Relaxed crystal structures

KNi2O4 (R-3m), relaxed in r2SCAN+rVV10:
{"group": "R-3m", "cell": {"a": 5.672, "c": 18.537}, "sites": [["Ni", "3a", 0, 0, 0], ["Ni", "9e", 0.5, 0, 0], ["O", "6c", 0, 0, 0.3851], ["O", "18h", 0.8248, 0.1752, 0.0526], ["K", "6c", 0, 0, 0.1653]]}

MnNi (C2/m), relaxed in r2SCAN+rVV10:
{"group": "C2/m", "cell": {"a": 4.327, "b": 2.724, "c": 8.34, "beta": 104.28}, "sites": [["Mn", "4i", 0.1404, 0, 0.3637], ["Ni", "4i", 0.3847, 0, 0.1223]]}

NaNi2O4 (R-3m), relaxed in r2SCAN+rVV10:
{"group": "R-3m", "cell": {"a": 5.635, "c": 16.437}, "sites": [["Ni", "3a", 0, 0, 0], ["Ni", "9e", 0.5, 0, 0], ["O", "6c", 0, 0, 0.3911], ["O", "18h", 0.8248, 0.1752, 0.0605], ["Na", "6c", 0, 0, 0.1668]]}

ArNi2O4 (R-3m), relaxed in r2SCAN+rVV10:
{"group": "R-3m", "cell": {"a": 5.547, "c": 22.768}, "sites": [["Ni", "3a", 0, 0, 0], ["Ni", "9e", 0.5, 0, 0], ["O", "6c", 0, 0, 0.3747], ["O", "18h", 0.8333, 0.1667, 0.0412], ["Ar", "6c", 0, 0, 0.1671]]}

K3Ni4O8 (R-3m), relaxed in r2SCAN+rVV10:
{"group": "R-3m", "cell": {"a": 5.84, "c": 17.943}, "sites": [["Ni", "3a", 0, 0, 0], ["Ni", "9e", 0.5, 0, 0], ["O", "6c", 0, 0, 0.2805], ["O", "18h", 0.1603, 0.8397, 0.0545], ["K", "9d", 0.5, 0, 0.5]]}

NiMnO2 (R-3m), relaxed in r2SCAN+rVV10:
{"group": "R-3m", "cell": {"a": 3.043, "c": 29.147}, "sites": [["Ni", "6c", 0, 0, 0.3729], ["Mn", "6c", 0, 0, 0.1227], ["O", "3a", 0, 0, 0], ["O", "3b", 0, 0, 0.5], ["O", "6c", 0, 0, 0.2539]]}

KNi2O3 (R-3m), relaxed in r2SCAN+rVV10:
{"group": "R-3m", "cell": {"a": 5.599, "c": 18.259}, "sites": [["Ni", "3a", 0, 0, 0], ["Ni", "9e", 0.5, 0, 0], ["O", "18h", 0.8301, 0.1699, 0.0514], ["K", "6c", 0, 0, 0.1673]]}
